Relaxed point defects in TaRh (P4/mmm)

Each is one defect in a periodic cell, named by the atoms that it adds and removes. Nearby atoms may have rearranged, and its site needn't be the most stable one. Unless it was free, the lattice is the bulk crystal's, which may come from another functional.

One Ta vacancy (Rh24Ta23), relaxed in r2SCAN:
47
Lattice="5.7135 0 7.6505 -2.8567 8.5702 -3.8253 -5.7135 -2.8567 7.6505" pbc="T T T"
Rh -1.428 4.285 -1.913
Rh -1.457 7.135 -1.892
Ta -0.074 2.763 0.011
Ta -0.073 5.759 0.036
Ta -2.858 5.769 0.121
Rh 1.41 1.406 1.915
Rh 1.428 4.285 1.913
Rh -1.396 1.407 1.955
Rh -1.403 4.272 2.037
Rh -4.317 4.293 2.059
Rh -1.392 7.153 2.189
Ta 2.857 0 3.825
Ta -5.775 2.726 3.783
Ta -2.859 2.67 3.812
Ta -2.867 5.606 3.833
Ta 0.178 5.636 3.841
Ta -6.102 5.661 3.825
Ta -2.875 -0.078 3.856
Ta 0.022 -0.062 3.937
Ta 0.103 2.73 3.889
Rh -1.385 7.16 5.472
Rh -4.335 4.282 5.577
Rh -1.417 4.271 5.644
Rh -4.323 -1.44 5.739
Rh -4.328 1.428 5.738
Rh 1.471 4.285 5.738
Rh 1.467 7.154 5.736
Rh -1.439 1.443 5.832
Rh 1.479 1.431 5.899
Rh -1.472 -1.446 6.004
Ta -2.879 5.775 7.539
Ta -3.034 0.078 7.635
Ta 0.01 0.107 7.642
Ta -2.96 2.983 7.587
Ta 0.018 5.791 7.62
Ta 3.246 0.052 7.65
Ta 0.003 3.044 7.664
Ta 2.918 2.987 7.693
Rh -1.465 -1.44 9.287
Rh -1.454 1.441 9.439
Rh 1.461 1.421 9.417
Rh -1.461 4.306 9.521
Rh -4.266 4.307 9.561
Ta 0.001 -0.055 11.355
Ta -2.784 -0.046 11.44
Ta -2.782 2.95 11.465
Rh -1.4 -1.421 13.368

One Rh vacancy (Rh23Ta24), relaxed in r2SCAN:
47
Lattice="5.7135 0 7.6505 -2.8567 8.5702 -3.8253 -5.7135 -2.8567 7.6505" pbc="T T T"
Rh -1.429 4.265 -1.873
Rh -1.434 7.134 -1.876
Ta -2.928 5.677 0.006
Ta 0 5.713 0
Ta -0.037 2.834 0.076
Rh -1.431 7.146 1.846
Rh -1.454 1.42 1.924
Rh -1.445 4.288 1.901
Rh -4.294 4.285 1.96
Ta -0.003 2.878 3.735
Ta -0.047 -0.012 3.762
Ta -5.715 2.826 3.844
Ta -2.872 2.836 3.846
Ta -2.841 5.734 3.805
Ta 0.002 5.745 3.807
Ta 2.857 5.713 3.825
Ta -2.907 -0.039 3.871
Ta -5.711 5.692 3.915
Ta 2.812 8.538 3.889
Rh 1.43 1.431 5.567
Rh -1.426 1.424 5.723
Rh 4.285 1.428 5.738
Rh -4.268 4.282 5.75
Rh -1.419 4.286 5.69
Rh 1.427 4.279 5.697
Rh -1.431 -1.424 5.753
Rh -4.283 1.424 5.804
Rh 1.414 7.134 5.75
Rh -4.286 -1.431 5.909
Ta 0.05 0.039 7.605
Ta 2.827 0.012 7.602
Ta 2.795 2.827 7.621
Ta -2.786 2.893 7.644
Ta 0.027 2.866 7.63
Ta -2.809 0.012 7.713
Ta -2.795 5.743 7.68
Ta -0.027 5.704 7.671
Rh 1.439 -1.421 9.543
Rh -4.279 1.436 9.526
Rh -4.284 4.305 9.524
Rh -1.403 -1.42 9.552
Rh -1.414 1.437 9.551
Rh 1.418 1.421 9.583
Rh -1.427 4.292 9.604
Ta -2.82 -2.834 11.4
Ta -2.812 0.033 11.412
Ta 0.029 -0.012 11.524
